Relaxed point defects in CuSeSr2O3Sc (P4/nmm)

Each is one defect in a periodic cell, named by the atoms that it adds and removes. Nearby atoms may have rearranged, and its site needn't be the most stable one. Unless it was free, the lattice is the bulk crystal's, which may come from another functional.

Sc in place of one Se atom (Cu16O48Sc17Se15Sr32, charge +2, atomic moments summing to 0.7 μB), relaxed in r2SCAN:
128
Lattice="8.1406 8.1406 0 -8.1406 8.1406 0 0 0 15.7146" pbc="T T T"
Cu 1.019 6.901 0.001
Cu -0.952 9.155 0
Cu 2.983 9.153 0.001
Cu 1.017 11.191 0.007
Cu -0.966 13.205 -0.001
Cu 3.007 13.201 0
Cu -7.122 7.397 0.232
Cu -5.041 8.694 0.181
Cu 7.076 8.693 0.182
Sc 1.016 1.888 0.91
Se -2.987 9.163 1.441
Se 5.021 9.162 1.439
Se -3.125 5.126 1.534
Se 1.014 9.112 1.482
Se -2.977 13.264 1.536
Se 1.021 13.272 1.457
Se 1.015 5.168 1.811
O 1.015 2.076 2.848
Sr -1.274 3.056 2.925
Sr -4.836 11.194 2.924
Sr -5.073 7.156 2.956
Sr -1.052 7.167 2.956
Sr 3.083 7.167 2.954
Sr 7.106 7.156 2.957
Sr -0.967 11.207 2.965
Sr 2.999 11.207 2.965
O -5.093 5.148 4.538
O -3.015 7.123 4.477
O 5.046 7.124 4.476
O -7.125 7.187 4.529
O -0.992 9.14 4.514
O 3.025 9.141 4.512
O 1.016 11.231 4.476
O -1.016 13.289 4.534
O -1.046 1.125 4.576
O -0.976 4.899 4.566
O 3.009 4.899 4.56
O -5.062 9.265 4.577
O -2.948 11.2 4.609
O 4.98 11.201 4.61
Sc -7.125 9.151 4.712
O 1.018 7.118 4.806
Sc 1.016 13.259 4.847
Sc -3.069 5.097 4.875
Sc 1.017 5.181 4.876
Sc -3.018 9.163 4.877
Sc 1.017 9.208 4.901
Sc 5.051 9.164 4.876
Sc -3.039 13.237 4.871
Sr -5.007 7.132 6.538
Sr 7.04 7.133 6.537
Sr -1.027 3.016 6.589
Sr -1.141 7.163 6.553
Sr 3.177 7.158 6.553
Sr -5.077 11.163 6.588
Sr -0.935 11.234 6.557
Sr 2.967 11.238 6.558
O 1.019 1.4 6.691
O 1.016 4.671 6.769
O -3.071 5.277 6.842
O 5.11 5.275 6.838
O -3.024 8.976 6.843
O 5.052 8.976 6.841
O 1.011 13.143 6.822
O 1.018 9.452 6.854
O -0.781 7.072 8.895
O 2.83 7.076 8.898
O -5.308 7.211 8.914
O -1.239 11.179 8.932
O 3.277 11.175 8.932
O -0.812 15.35 8.917
O -1.208 2.991 8.951
O -4.892 11.137 8.951
Sr -3.065 4.987 9.247
Sr 1.021 5.131 9.158
Sr -7.127 9.11 9.15
Sr 1.017 9.087 9.227
Sr -3.051 9.224 9.247
Sr 5.089 9.217 9.246
Sr -3.043 13.133 9.246
Sr 1.016 13.34 9.24
Sc -1.024 3.015 10.912
Sc -5.101 7.129 10.896
Sc -1.003 7.104 10.86
Sc 3.041 7.103 10.865
Sc -5.08 11.157 10.912
Sc -1.031 11.176 10.9
Sc 3.067 11.176 10.901
Sc -1.005 15.271 10.901
O -3.044 7.107 11.081
O 5.08 7.108 11.091
O 1.018 11.172 11.133
O 1.019 3.025 11.166
O -5.078 5.078 11.163
O -1.019 5.062 11.211
O 3.057 5.062 11.216
O -1.019 9.132 11.21
O 3.056 9.133 11.212
O -1.024 13.219 11.162
O 1.018 7.118 11.283
O -5.081 9.147 11.304
O 7.119 9.148 11.311
O 1.018 15.241 11.304
O -3.061 11.168 11.351
O 5.098 11.169 11.351
Sr 1.017 5.087 12.642
Sr -3.042 5.07 12.75
Sr -7.12 9.102 12.802
Sr -3.042 9.119 12.785
Sr 1.017 9.145 12.758
Sr 5.077 9.121 12.787
Sr -3.06 13.21 12.751
Sr 1.018 13.198 12.759
Se -5.036 7.002 14.158
Se -1.007 11.167 14.236
Se 3.041 11.164 14.237
Se -1.068 15.144 14.158
Se -0.99 7.104 14.259
Se 3.024 7.101 14.258
Se 2.946 2.972 14.542
Se -0.905 2.976 14.551
Cu 1.03 4.253 15.424
Cu -3.043 7.102 15.641
Cu 5.079 7.108 15.644
Cu -1.267 5.16 15.706
Cu 3.325 5.159 15.7
Cu -2.95 11.269 15.704
Cu 4.987 11.271 15.704

Sc in place of one Se atom (Cu16O48Sc17Se15Sr32, charge -2, atomic moments summing to 0.6 μB), relaxed in r2SCAN:
128
Lattice="8.1406 8.1406 0 -8.1406 8.1406 0 0 0 15.7146" pbc="T T T"
Cu -5.067 5.294 0.05
Cu -0.955 9.078 0.003
Cu 2.991 9.083 0.005
Cu -2.767 11.332 0.057
Cu 4.79 11.334 0.071
Cu -1.039 13.448 0.074
Cu 1.024 15.182 0.524
Cu -1.147 2.114 0.583
Cu -4.967 10.239 0.582
Cu 1.016 3.331 0.815
Se -2.993 5.159 1.435
Se 5.021 5.157 1.429
Se -2.999 9.178 1.44
Se 5.035 9.174 1.436
Se 1.019 12.972 1.393
Se 1.016 9.103 1.543
Se 1.014 5.292 2.164
Sr -5.126 7.253 2.872
Sr 7.162 7.254 2.873
Sr -1.017 11.219 2.937
Sr 3.052 11.217 2.938
Sr -1.057 7.204 3.013
Sr 3.091 7.204 3.011
Sr -0.991 3.201 3.177
Sr 3.026 3.2 3.174
O -5.11 5.17 4.394
O -7.123 7.2 4.357
O -0.994 13.311 4.396
O -1.001 1.099 4.545
O -3.088 3.111 4.475
O -5.105 9.24 4.544
O -3.018 11.252 4.474
O -3.086 7.184 4.615
O 1.018 7.219 4.604
O 5.12 7.184 4.612
O -1.027 9.217 4.554
O 3.063 9.217 4.554
O 1.017 11.258 4.57
Sc 1.018 13.294 4.745
O -1.064 5.175 4.792
O 3.1 5.174 4.791
Sc 1.018 9.223 4.827
Sc 1.018 1.033 4.948
O 1.017 3.107 4.899
Sc -3.121 5.142 4.867
Sc -3.059 9.215 4.865
Sc 5.094 9.214 4.866
Sc -2.984 13.283 4.866
Sc 1.018 5.192 4.977
Sr -1.202 3.134 6.517
Sr -5.164 7.062 6.507
Sr -0.911 7.213 6.527
Sr 2.948 7.214 6.527
Sr -1.014 11.199 6.529
Sr 3.051 11.199 6.53
Sr -4.904 11.276 6.517
Sr -0.939 15.202 6.507
O 1.022 13.399 6.748
O -3.268 4.903 6.82
O 1.021 9.155 6.821
O -3.029 9.399 6.833
O 5.064 9.397 6.834
O -2.834 13.046 6.82
O 1.019 5.514 6.934
O -7.123 8.757 6.858
O -0.846 3.118 8.837
O 2.878 3.116 8.836
O -4.812 6.959 8.854
O 6.851 6.955 8.855
O -1.243 7.126 8.9
O 3.28 7.127 8.901
O -0.734 11.151 8.918
O 2.774 11.153 8.918
Sr 1.018 1.156 9.131
Sr 1.018 4.981 9.228
Sr -3.047 5.101 9.194
Sr 5.083 5.101 9.195
Sr -3.035 9.034 9.211
Sr 5.073 9.034 9.211
Sr 1.019 9.222 9.224
Sr 1.018 13.108 9.169
Sc -1.05 3.013 10.834
Sc -5.055 7.03 10.806
Sc -5.054 11.154 10.834
Sc -1.048 15.171 10.806
Sc -1.02 7.065 10.864
Sc 3.058 7.066 10.864
O -5.095 9.079 10.935
O 7.133 9.079 10.935
Sc -0.985 11.138 10.891
Sc 3.023 11.139 10.891
O -3.022 11.102 10.993
O 5.06 11.102 10.996
O 1.019 15.148 10.966
O 1.018 3.002 11.073
O 1.019 7.031 11.098
O -1.052 5.04 11.156
O 3.091 5.04 11.157
O -0.984 9.091 11.208
O 3.023 9.092 11.207
O -1.032 13.161 11.208
O 3.07 13.161 11.207
O -3.046 7.071 11.276
O 5.084 7.071 11.276
O 1.019 11.135 11.348
Sr -7.122 9.041 12.357
Sr 1.019 4.951 12.727
Sr -3.056 5.047 12.769
Sr 1.019 9.039 12.791
Sr -3 9.054 12.756
Sr 5.038 9.056 12.756
Sr -3.048 13.188 12.769
Sr 1.018 13.201 12.781
Se -1.029 2.827 13.796
Se -5.073 10.959 13.792
Se -5.157 7.169 14.186
Se -1.009 11.132 14.185
Se 3.044 11.134 14.185
Se -0.944 15.307 14.19
Se -0.948 6.972 14.344
Se 2.987 6.979 14.342
Sc 1.009 1.217 15.296
Cu -1.023 4.517 15.639
Cu 3.06 4.496 15.627
Cu 1.029 5.983 15.607
Cu -3.092 7.185 15.611
Cu 5.131 7.185 15.609
Cu 1.017 10.923 15.643

Sc in place of one Cu atom (Cu15O48Sc17Se16Sr32, charge +2), loosely relaxed in r2SCAN:
128
Lattice="8.1406 8.1406 0 -8.1406 8.1406 0 0 0 15.7146" pbc="T T T"
Cu -1.018 5.091 0
Cu 1.038 7.144 -0.001
Cu 3.053 9.157 0.001
Cu -1.016 13.222 0.001
Cu 3.053 5.268 0.096
Cu 3.053 13.048 0.097
Se 0.981 1.017 1.411
Se -3.016 9.161 1.412
Se -3.043 5.091 1.474
Se 1.005 5.086 1.474
Se 1.031 9.162 1.485
Se 5.073 9.159 1.488
Se -3.042 13.23 1.475
Se 1.005 13.228 1.476
Sr -1.039 3.071 2.975
Sr 3.053 3.092 3.014
Sr -5.088 7.086 3.014
Sr -0.996 7.106 2.975
Sr 3.053 7.138 2.979
Sr 7.102 7.106 2.975
Sr -0.996 11.213 2.976
Sr 3.053 11.179 2.979
O -1.01 1.018 4.396
O 3.053 5.097 4.427
O -1.024 9.159 4.396
O 3.053 13.22 4.426
O -3.05 3.055 4.512
O 1.017 3.052 4.482
O -7.124 7.124 4.478
O -3.052 7.125 4.48
O 1.015 7.122 4.511
O 5.09 7.122 4.513
O -5.088 9.159 4.538
O -3.052 11.193 4.479
O 1.015 11.196 4.514
O -1.017 5.089 4.593
O 3.053 9.158 4.606
O -1.017 13.229 4.594
Sc 1.01 1.017 4.829
Sc -3.059 5.089 4.842
Sc 1.024 5.089 4.844
Sc 5.082 5.088 4.843
Sc -3.045 9.159 4.831
Sc 1.004 9.158 4.841
Sc 5.102 9.159 4.842
Sc 1.024 13.23 4.844
Sr -1.014 2.966 6.506
Sr 3.054 3.14 6.519
Sr -5.086 7.036 6.519
Sr 3.053 7.033 6.502
Sr -1.02 7.209 6.506
Sr 7.127 7.208 6.506
Sr -1.019 11.108 6.506
Sr 3.054 11.283 6.503
O 0.822 1.015 6.794
O -3.268 5.102 6.806
O 1.233 5.076 6.807
O 4.873 5.071 6.807
O -2.856 9.162 6.795
O 0.781 9.157 6.806
O 5.326 9.159 6.807
O 1.234 13.246 6.808
O -1.001 3.274 8.879
O -1.036 6.903 8.88
O 3.054 7.335 8.881
O -5.086 7.355 8.892
O -5.09 10.96 8.891
O 3.051 10.983 8.882
O -1.031 11.415 8.879
O -1.003 15.041 8.879
Sr -2.969 5.083 9.181
Sr 0.931 5.095 9.182
Sr -7.043 9.158 9.168
Sr -3.134 9.159 9.168
Sr 1.103 9.159 9.182
Sr 5.001 9.159 9.184
Sr -2.968 13.234 9.182
Sr 0.932 13.224 9.182
Sc -1.016 3.066 10.841
Sc -1.018 7.109 10.842
Sc 3.054 7.13 10.847
Sc -1.017 11.207 10.842
Sc 3.053 11.187 10.849
Sc -1.017 15.249 10.842
Sc -5.087 7.137 10.852
Sc -5.088 11.18 10.851
O -1.015 1.017 11.089
O -5.087 5.094 11.12
O 3.053 5.082 11.119
O -1.018 9.158 11.09
O -3.049 3.052 11.177
O 1.02 3.054 11.207
O -7.12 7.122 11.207
O -3.055 7.121 11.208
O 1.015 7.123 11.176
O 5.092 7.122 11.178
O -3.055 11.194 11.206
O 1.015 11.194 11.179
O -1.017 5.087 11.278
O -5.088 9.158 11.322
O 3.054 9.158 11.272
O -1.017 13.228 11.278
Sr 0.955 1.018 12.672
Sr -3.049 5.066 12.72
Sr 1.015 5.108 12.72
Sr 5.091 5.109 12.72
Sr -2.99 9.156 12.671
Sr 1.021 9.158 12.719
Sr 5.087 9.157 12.72
Sr 1.014 13.209 12.721
Se -1.025 3.052 14.229
Se -1.01 7.124 14.228
Se 3.053 7.128 14.221
Se 7.116 7.122 14.23
Se -1.013 11.191 14.226
Se 3.052 11.189 14.221
Se 3.051 3.119 14.292
Se -5.089 7.054 14.29
Cu -0.845 9.158 15.626
Cu 6.949 9.158 15.626
Cu 0.939 3.126 15.704
Cu -2.973 7.051 15.704
Cu 5.065 7.146 15.713
Sc -5.088 9.155 15.675
Cu 1.035 11.179 15.709
Cu 5.065 11.173 15.712
Cu -2.975 11.268 15.705
Cu 0.94 15.189 15.705

Sc in place of one Cu atom (Cu15O48Sc17Se16Sr32, charge +1, atomic moments summing to 0.7 μB), relaxed in r2SCAN:
128
Lattice="8.1406 8.1406 0 -8.1406 8.1406 0 0 0 15.7146" pbc="T T T"
Cu -1.016 5.091 0.001
Cu 3.054 5.221 0.032
Cu 3.053 13.096 0.033
Cu -1.011 13.219 0
Se 0.927 1.018 1.418
Se -2.961 9.16 1.416
Se -3.044 5.067 1.49
Se 1.008 5.108 1.49
Se 5.1 5.11 1.487
Se 1.045 9.162 1.497
Se 5.062 9.159 1.5
Se 1.007 13.208 1.491
Sr -1.033 3.065 2.968
Sr 3.053 3.076 2.988
Sr -5.087 7.102 2.988
Sr -1.001 7.113 2.967
Sr 3.053 7.137 2.972
Sr 7.107 7.112 2.968
Sr -1.001 11.205 2.968
Sr 3.052 11.182 2.973
O -1.014 1.018 4.411
O -5.088 5.086 4.424
O 3.053 5.091 4.424
O -1.021 9.159 4.411
O -3.052 3.055 4.521
O 1.018 3.052 4.486
O -7.122 7.125 4.483
O -3.053 7.125 4.485
O 1.017 7.122 4.519
O 5.088 7.122 4.523
O -5.087 9.159 4.54
O -3.053 11.193 4.484
O 1.017 11.196 4.524
O -1.017 5.089 4.603
O 3.053 9.159 4.622
O -1.017 13.229 4.603
Sc 1.01 1.018 4.823
Sc -3.06 5.091 4.839
Sc 1.025 5.087 4.839
Sc 5.081 5.086 4.839
Sc -3.045 9.159 4.824
Sc 1.005 9.158 4.845
Sc 5.102 9.159 4.845
Sc 1.026 13.232 4.839
Sr -1.011 2.964 6.506
Sr 3.055 3.138 6.516
Sr -5.088 7.038 6.516
Sr 3.053 7.03 6.501
Sr -1.022 7.211 6.506
Sr 7.132 7.211 6.506
Sr -1.024 11.106 6.505
Sr 3.055 11.287 6.502
O 0.828 1.017 6.794
O -3.27 5.107 6.807
O 1.235 5.071 6.807
O 4.872 5.069 6.807
O -2.862 9.16 6.795
O 0.777 9.158 6.81
O 5.329 9.159 6.81
O 1.235 13.249 6.807
O -1.006 3.272 8.882
O -1.031 6.905 8.883
O 3.055 7.34 8.877
O -5.086 7.351 8.894
O -5.09 10.965 8.894
O 3.05 10.977 8.877
O -1.024 11.412 8.883
O -1.011 15.045 8.883
Sr -2.966 5.086 9.187
Sr 0.929 5.092 9.187
Sr -7.032 9.157 9.182
Sr -3.144 9.16 9.182
Sr 1.103 9.158 9.185
Sr 5.002 9.16 9.185
Sr -2.965 13.229 9.187
Sr 0.93 13.229 9.187
Sc -1.015 3.063 10.849
Sc -1.021 7.113 10.85
Sc 3.053 7.135 10.845
Sc -1.02 11.204 10.849
Sc 3.053 11.182 10.845
Sc -1.015 15.253 10.849
Sc -5.088 7.13 10.861
Sc -5.088 11.187 10.861
O -1.013 1.018 11.092
O 3.053 5.091 11.092
O -1.021 9.158 11.092
O 3.053 13.226 11.093
O -3.05 3.049 11.174
O 1.019 3.054 11.195
O -7.122 7.121 11.194
O -3.054 7.122 11.196
O 1.016 7.126 11.173
O 5.09 7.126 11.174
O -3.054 11.195 11.194
O 1.016 11.19 11.174
O -1.017 5.088 11.275
O -5.088 9.158 11.307
O 3.053 9.158 11.267
O -1.018 13.229 11.275
Sr 0.992 1.017 12.707
Sr -3.054 5.065 12.726
Sr 1.018 5.109 12.726
Sr 5.087 5.109 12.726
Sr -3.028 9.158 12.706
Sr 1.016 9.158 12.725
Sr 5.09 9.158 12.725
Sr 1.018 13.206 12.726
Se -1.024 3.052 14.229
Se -1.014 7.122 14.227
Se 3.051 7.148 14.217
Se 7.117 7.12 14.229
Se -1.015 11.193 14.224
Se 3.051 11.17 14.218
Se 3.05 3.184 14.259
Se -5.089 6.989 14.258
Cu -0.852 9.158 15.64
Cu 6.958 9.157 15.64
Cu 0.967 3.165 15.711
Cu -3.003 7.01 15.71
Cu 1.037 7.147 15.711
Cu 5.064 7.148 15.71
Sc -5.088 9.156 15.673
Cu 3.054 9.157 15.71
Cu 1.036 11.174 15.708
Cu 5.065 11.168 15.71
Cu -3.004 11.306 15.71
Cu 0.967 15.149 15.71
